Relaxed structures from a DFT study of CCN adsorbed on Ru(0001)

They can include metastable forms and reference structures, such as a clean host or a free molecule. Learned potentials proposed many of the starting structures, and made any amorphous part.

A slab (C2NRu64), relaxed in rev-vdW-DF2 with the first 32 atoms held:
67
Lattice="10.8425 0 0 -5.4212 9.3898 0 0 0 22.5" pbc="T T F"
Ru 0 1.565 6
Ru 2.711 1.565 6
Ru 5.421 1.565 6
Ru 8.132 1.565 6
Ru -1.355 3.912 6
Ru 1.355 3.912 6
Ru 4.066 3.912 6
Ru 6.777 3.912 6
Ru -2.711 6.26 6
Ru 0 6.26 6
Ru 2.711 6.26 6
Ru 5.421 6.26 6
Ru -4.066 8.607 6
Ru -1.355 8.607 6
Ru 1.355 8.607 6
Ru 4.066 8.607 6
Ru 1.355 0.783 8.138
Ru 4.066 0.783 8.138
Ru 6.777 0.783 8.138
Ru 9.487 0.783 8.138
Ru 0 3.13 8.138
Ru 2.711 3.13 8.138
Ru 5.421 3.13 8.138
Ru 8.132 3.13 8.138
Ru -1.355 5.477 8.138
Ru 1.355 5.477 8.138
Ru 4.066 5.477 8.138
Ru 6.777 5.477 8.138
Ru -2.711 7.825 8.138
Ru 0 7.825 8.138
Ru 2.711 7.825 8.138
Ru 5.421 7.825 8.138
Ru 1.363 8.603 10.249
Ru 0.016 1.565 10.27
Ru 2.707 1.567 10.269
Ru 5.435 1.555 10.276
Ru 8.133 1.556 10.275
Ru -1.347 3.908 10.267
Ru 1.363 3.898 10.269
Ru 4.073 3.906 10.267
Ru 6.783 3.908 10.268
Ru -2.703 6.257 10.269
Ru 0.008 6.263 10.275
Ru 2.712 6.261 10.278
Ru 5.428 6.256 10.268
Ru -4.057 8.605 10.267
Ru -1.34 8.601 10.276
Ru 4.066 8.605 10.278
Ru 1.357 0.766 12.331
Ru 4.033 0.801 12.328
Ru 9.53 0.804 12.33
Ru -0.004 3.133 12.329
Ru 2.726 3.137 12.331
Ru 5.433 3.111 12.335
Ru 8.127 3.113 12.334
Ru 1.358 5.429 12.33
Ru -1.343 5.49 12.334
Ru 4.057 5.491 12.334
Ru 6.781 5.475 12.327
Ru -2.688 7.825 12.335
Ru 5.405 7.826 12.334
Ru 6.779 0.874 12.405
Ru -0.078 7.777 12.405
Ru 2.79 7.779 12.4
C 1.359 8.604 13.585
C 1.344 8.605 14.984
N 1.33 8.605 16.157

A slab (C2NRu64), relaxed in rev-vdW-DF2 with the first 32 atoms held:
67
Lattice="10.8425 0 0 -5.4212 9.3898 0 0 0 22.5" pbc="T T F"
Ru 0 1.565 6
Ru 2.711 1.565 6
Ru 5.421 1.565 6
Ru 8.132 1.565 6
Ru -1.355 3.912 6
Ru 1.355 3.912 6
Ru 4.066 3.912 6
Ru 6.777 3.912 6
Ru -2.711 6.26 6
Ru 0 6.26 6
Ru 2.711 6.26 6
Ru 5.421 6.26 6
Ru -4.066 8.607 6
Ru -1.355 8.607 6
Ru 1.355 8.607 6
Ru 4.066 8.607 6
Ru 1.355 0.783 8.138
Ru 4.066 0.783 8.138
Ru 6.777 0.783 8.138
Ru 9.487 0.783 8.138
Ru 0 3.13 8.138
Ru 2.711 3.13 8.138
Ru 5.421 3.13 8.138
Ru 8.132 3.13 8.138
Ru -1.355 5.477 8.138
Ru 1.355 5.477 8.138
Ru 4.066 5.477 8.138
Ru 6.777 5.477 8.138
Ru -2.711 7.825 8.138
Ru 0 7.825 8.138
Ru 2.711 7.825 8.138
Ru 5.421 7.825 8.138
Ru 4.076 8.602 10.239
Ru 0.013 1.559 10.264
Ru 2.726 1.563 10.275
Ru 5.427 1.561 10.256
Ru 8.131 1.561 10.279
Ru -1.349 3.909 10.269
Ru 1.359 3.91 10.261
Ru 4.075 3.9 10.275
Ru 6.78 3.906 10.269
Ru -2.704 6.256 10.268
Ru 0.007 6.256 10.269
Ru 2.722 6.251 10.264
Ru 5.429 6.268 10.28
Ru -4.069 8.597 10.28
Ru -1.348 8.608 10.269
Ru 1.358 8.611 10.279
Ru 1.409 0.801 12.33
Ru 4.066 0.772 12.324
Ru 0.002 3.11 12.323
Ru 2.701 3.136 12.327
Ru 5.431 3.134 12.324
Ru 8.148 3.165 12.336
Ru 4.077 5.422 12.33
Ru -1.35 5.474 12.326
Ru 1.374 5.485 12.323
Ru 6.769 5.49 12.334
Ru -2.726 7.825 12.334
Ru -0.023 7.793 12.336
Ru 6.744 0.802 12.444
Ru 9.525 0.896 12.366
Ru 2.631 7.736 12.366
Ru 5.487 7.787 12.433
C 4.119 8.579 13.626
C 3 9.217 14.097
N 7.372 0.422 14.405

A slab (C2NRu64), relaxed in rev-vdW-DF2 with the first 32 atoms held:
67
Lattice="10.8425 0 0 -5.4212 9.3898 0 0 0 22.5" pbc="T T F"
Ru 0 1.565 6
Ru 2.711 1.565 6
Ru 5.421 1.565 6
Ru 8.132 1.565 6
Ru -1.355 3.912 6
Ru 1.355 3.912 6
Ru 4.066 3.912 6
Ru 6.777 3.912 6
Ru -2.711 6.26 6
Ru 0 6.26 6
Ru 2.711 6.26 6
Ru 5.421 6.26 6
Ru -4.066 8.607 6
Ru -1.355 8.607 6
Ru 1.355 8.607 6
Ru 4.066 8.607 6
Ru 1.355 0.783 8.138
Ru 4.066 0.783 8.138
Ru 6.777 0.783 8.138
Ru 9.487 0.783 8.138
Ru 0 3.13 8.138
Ru 2.711 3.13 8.138
Ru 5.421 3.13 8.138
Ru 8.132 3.13 8.138
Ru -1.355 5.477 8.138
Ru 1.355 5.477 8.138
Ru 4.066 5.477 8.138
Ru 6.777 5.477 8.138
Ru -2.711 7.825 8.138
Ru 0 7.825 8.138
Ru 2.711 7.825 8.138
Ru 5.421 7.825 8.138
Ru 4.067 8.599 10.245
Ru 0.01 1.56 10.266
Ru 2.719 1.565 10.268
Ru 5.418 1.562 10.274
Ru 8.121 1.561 10.261
Ru -1.342 3.903 10.274
Ru 1.366 3.906 10.277
Ru 4.074 3.9 10.273
Ru 6.788 3.906 10.268
Ru -2.706 6.256 10.267
Ru 0.007 6.257 10.266
Ru 2.712 6.265 10.278
Ru 5.419 6.254 10.265
Ru -4.053 8.599 10.28
Ru -1.346 8.604 10.267
Ru 1.371 8.594 10.277
Ru 4.061 0.77 12.326
Ru 6.74 0.797 12.326
Ru 2.734 3.145 12.326
Ru 5.438 3.13 12.33
Ru 8.126 3.123 12.324
Ru 0.004 3.164 12.349
Ru 4.064 5.421 12.325
Ru -1.352 5.48 12.322
Ru 1.359 5.488 12.334
Ru 6.772 5.486 12.326
Ru -2.695 7.812 12.328
Ru 0.015 7.82 12.335
Ru 1.386 0.78 12.405
Ru 9.473 0.887 12.363
Ru 5.503 7.737 12.383
Ru 2.647 7.785 12.429
C 4.043 8.47 13.664
C 4.963 9.379 14.092
N 0.245 1.038 14.17

A slab (C2NRu64), relaxed in rev-vdW-DF2 with the first 32 atoms held:
67
Lattice="10.8425 0 0 -5.4212 9.3898 0 0 0 22.5" pbc="T T F"
Ru 0 1.565 6
Ru 2.711 1.565 6
Ru 5.421 1.565 6
Ru 8.132 1.565 6
Ru -1.355 3.912 6
Ru 1.355 3.912 6
Ru 4.066 3.912 6
Ru 6.777 3.912 6
Ru -2.711 6.26 6
Ru 0 6.26 6
Ru 2.711 6.26 6
Ru 5.421 6.26 6
Ru -4.066 8.607 6
Ru -1.355 8.607 6
Ru 1.355 8.607 6
Ru 4.066 8.607 6
Ru 1.355 0.783 8.138
Ru 4.066 0.783 8.138
Ru 6.777 0.783 8.138
Ru 9.487 0.783 8.138
Ru 0 3.13 8.138
Ru 2.711 3.13 8.138
Ru 5.421 3.13 8.138
Ru 8.132 3.13 8.138
Ru -1.355 5.477 8.138
Ru 1.355 5.477 8.138
Ru 4.066 5.477 8.138
Ru 6.777 5.477 8.138
Ru -2.711 7.825 8.138
Ru 0 7.825 8.138
Ru 2.711 7.825 8.138
Ru 5.421 7.825 8.138
Ru -0.003 1.573 10.248
Ru 5.432 1.574 10.25
Ru -2.705 6.243 10.248
Ru 2.716 1.581 10.259
Ru 8.14 1.555 10.272
Ru -1.352 3.91 10.277
Ru 1.377 3.898 10.269
Ru 4.058 3.901 10.268
Ru 6.787 3.912 10.276
Ru 0.002 6.258 10.271
Ru 2.718 6.254 10.26
Ru 5.434 6.256 10.27
Ru -4.06 8.598 10.277
Ru -1.349 8.598 10.275
Ru 1.359 8.606 10.268
Ru 4.075 8.606 10.27
Ru 6.769 0.78 12.323
Ru 9.495 0.782 12.324
Ru -0.026 3.147 12.323
Ru 5.456 3.148 12.32
Ru 8.132 3.12 12.331
Ru -1.351 5.482 12.323
Ru 1.366 5.474 12.326
Ru 4.058 5.48 12.328
Ru 6.784 5.479 12.327
Ru 0.045 7.809 12.335
Ru 2.713 7.826 12.325
Ru 5.38 7.804 12.333
Ru 1.332 0.746 12.359
Ru 4.093 0.741 12.36
Ru -2.709 7.814 12.429
Ru 2.716 3.216 12.525
C -2.706 9.22 13.83
C 2.714 1.154 14.1
N 2.717 2.403 14.341
